Relaxed structures: Fm-3m Al(111) on I4/mmm Li2CN2(101)

8 cells of Al(111) on 3 of Li2CN2(101), with [12-3] along [1-3-1]; the film is strained by −3.0% and −3.1% in the plane and +2.5% along its normal. The learned potential PET-MAD placed the film on the substrate, for up to three pairs of terminations. DFT then relaxed up to 6 Å on each side of the interface, with the rest of the substrate held and the rest of the film rigid, and the same atoms of each slab alone.

The interface (Al48C18Li36N36), relaxed in r2SCAN+rVV10:
138
Lattice="5.4528 4.7268 0 -5.4528 4.7268 0 0 0 46.08" pbc="T T F"
Li -1.818 4.276 6.626
Li 1.818 4.276 6.626
Li 0 9.003 6.626
N -3.633 3.525 6.918
N 0.003 3.525 6.918
N 3.638 3.525 6.918
C 0.001 2.38 7.344
C -1.817 7.107 7.344
C 1.818 7.107 7.344
N 0 1.228 7.778
N -1.818 5.955 7.778
N 1.818 5.955 7.778
Li -3.634 5.126 8.18
Li 0.001 5.126 8.18
Li 3.636 5.126 8.18
Li -0.003 1.141 9.84
Li -1.82 5.868 9.84
Li 1.815 5.868 9.84
N -3.637 4.996 10.232
N -0.001 4.996 10.232
N 3.634 4.997 10.232
C -3.636 3.862 10.692
C -0.001 3.862 10.692
C 3.634 3.862 10.692
N 0 2.727 11.153
N -1.818 7.453 11.153
N 1.818 7.453 11.153
Li -1.818 1.848 11.519
Li 1.818 1.848 11.519
Li 0 6.575 11.519
Li 0 2.547 13.197
Li -1.818 7.274 13.197
Li 1.818 7.274 13.197
N -1.818 1.669 13.563
N 1.818 1.669 13.563
N 0 6.396 13.563
C -3.635 5.26 14.036
C 0 5.26 14.036
C 3.635 5.26 14.036
N -3.635 4.124 14.509
N 0 4.124 14.509
N 3.635 4.124 14.509
Li -1.818 3.246 14.875
Li 1.818 3.246 14.875
Li 0 7.973 14.875
Li -3.635 3.945 16.552
Li 0 3.945 16.552
Li 3.635 3.945 16.552
N -1.818 3.067 16.918
N 1.818 3.067 16.918
N 0 7.794 16.918
C -1.818 1.931 17.391
C 1.818 1.931 17.391
C 0 6.658 17.391
N -3.635 5.522 17.864
N 0 5.522 17.864
N 3.635 5.522 17.864
Li -1.818 4.644 18.23
Li 1.818 4.644 18.23
Li 0 9.371 18.23
Li -3.635 5.343 19.908
Li 0 5.343 19.908
Li 3.635 5.343 19.908
N -1.821 4.459 20.274
N 1.821 4.459 20.274
N 0 9.182 20.288
C 0 8.042 20.746
C -1.829 3.332 20.761
C 1.83 3.332 20.761
N -1.834 2.204 21.25
N 1.835 2.204 21.25
N 0.001 6.899 21.198
Li 0.001 1.33 21.59
Li -1.826 6.033 21.582
Li 1.827 6.033 21.582
Li 0.001 6.667 23.213
Li -1.821 2.016 23.316
Li 1.823 2.016 23.316
N 0.001 1.184 23.606
N 1.835 5.799 23.65
N -1.832 5.8 23.65
C 0.001 9.449 23.947
C -1.795 4.719 24.212
C 1.798 4.719 24.211
N 0.002 8.278 24.275
N -1.757 3.626 24.801
N 1.76 3.626 24.801
Li 0.002 2.598 24.947
Li -1.707 7.48 25.019
Li 1.71 7.481 25.02
Al -1.464 3.782 26.925
Al 1.469 3.782 26.924
Al 0.003 6.087 27.512
Al 0.003 1.495 27.587
Al -4.112 3.788 27.648
Al 4.117 3.788 27.648
Al -2.715 6.143 27.6
Al 2.72 6.143 27.6
Al -1.365 2.283 29.843
Al 1.371 2.283 29.843
Al 0.003 4.589 29.771
Al -2.713 4.606 29.86
Al 2.719 4.606 29.86
Al -1.357 6.961 29.87
Al 1.363 6.961 29.87
Al 0.003 9.36 29.895
Al -2.724 3.054 32.157
Al 0.003 3.054 32.157
Al 2.729 3.054 32.157
Al -4.087 5.417 32.157
Al -1.361 5.417 32.157
Al 1.366 5.418 32.157
Al 4.092 5.418 32.157
Al 0.003 7.781 32.157
Al 0.003 1.478 34.51
Al -4.087 3.842 34.51
Al -1.36 3.842 34.51
Al 1.366 3.842 34.51
Al 4.092 3.842 34.51
Al -2.724 6.205 34.51
Al 0.003 6.205 34.51
Al 2.729 6.205 34.51
Al -1.357 2.265 36.867
Al 1.369 2.265 36.867
Al -2.72 4.628 36.867
Al 0.006 4.628 36.867
Al 2.732 4.628 36.867
Al -1.357 6.992 36.867
Al 1.369 6.992 36.867
Al 0.006 9.355 36.867
Al -2.722 3.056 39.24
Al 0.004 3.056 39.24
Al 2.73 3.056 39.24
Al -4.085 5.419 39.24
Al -1.359 5.419 39.24
Al 1.367 5.419 39.24
Al 4.094 5.419 39.24
Al 0.004 7.783 39.24

The strained slab of Fm-3m Al(111) alone (Al48), relaxed in r2SCAN+rVV10:
48
Lattice="5.4528 4.7268 0 -5.4528 4.7268 0 0 0 25.6" pbc="T T F"
Al 0.009 1.321 7.004
Al -4.081 3.685 7.004
Al -1.355 3.685 7.004
Al 1.372 3.685 7.004
Al 4.098 3.685 7.004
Al -2.718 6.048 7.004
Al 0.009 6.048 7.004
Al 2.735 6.048 7.004
Al -1.355 2.164 9.318
Al 1.372 2.164 9.318
Al -2.718 4.528 9.318
Al 0.008 4.528 9.318
Al 2.735 4.528 9.318
Al -1.355 6.891 9.318
Al 1.372 6.891 9.318
Al 0.008 9.254 9.318
Al -2.718 2.956 11.618
Al 0.009 2.956 11.618
Al 2.735 2.956 11.618
Al -4.081 5.319 11.618
Al -1.354 5.319 11.618
Al 1.372 5.319 11.618
Al 4.098 5.319 11.618
Al 0.009 7.683 11.618
Al 0.009 1.38 13.972
Al -4.081 3.743 13.972
Al -1.354 3.743 13.972
Al 1.372 3.744 13.972
Al 4.098 3.744 13.972
Al -2.718 6.107 13.972
Al 0.009 6.107 13.972
Al 2.735 6.107 13.972
Al -1.351 2.166 16.329
Al 1.375 2.166 16.329
Al -2.715 4.53 16.329
Al 0.012 4.53 16.329
Al 2.738 4.53 16.329
Al -1.351 6.893 16.329
Al 1.375 6.893 16.329
Al 0.012 9.257 16.329
Al -2.716 2.958 18.701
Al 0.01 2.958 18.701
Al 2.736 2.958 18.701
Al -4.08 5.321 18.701
Al -1.353 5.321 18.701
Al 1.373 5.321 18.701
Al 4.1 5.321 18.701
Al 0.01 7.684 18.701
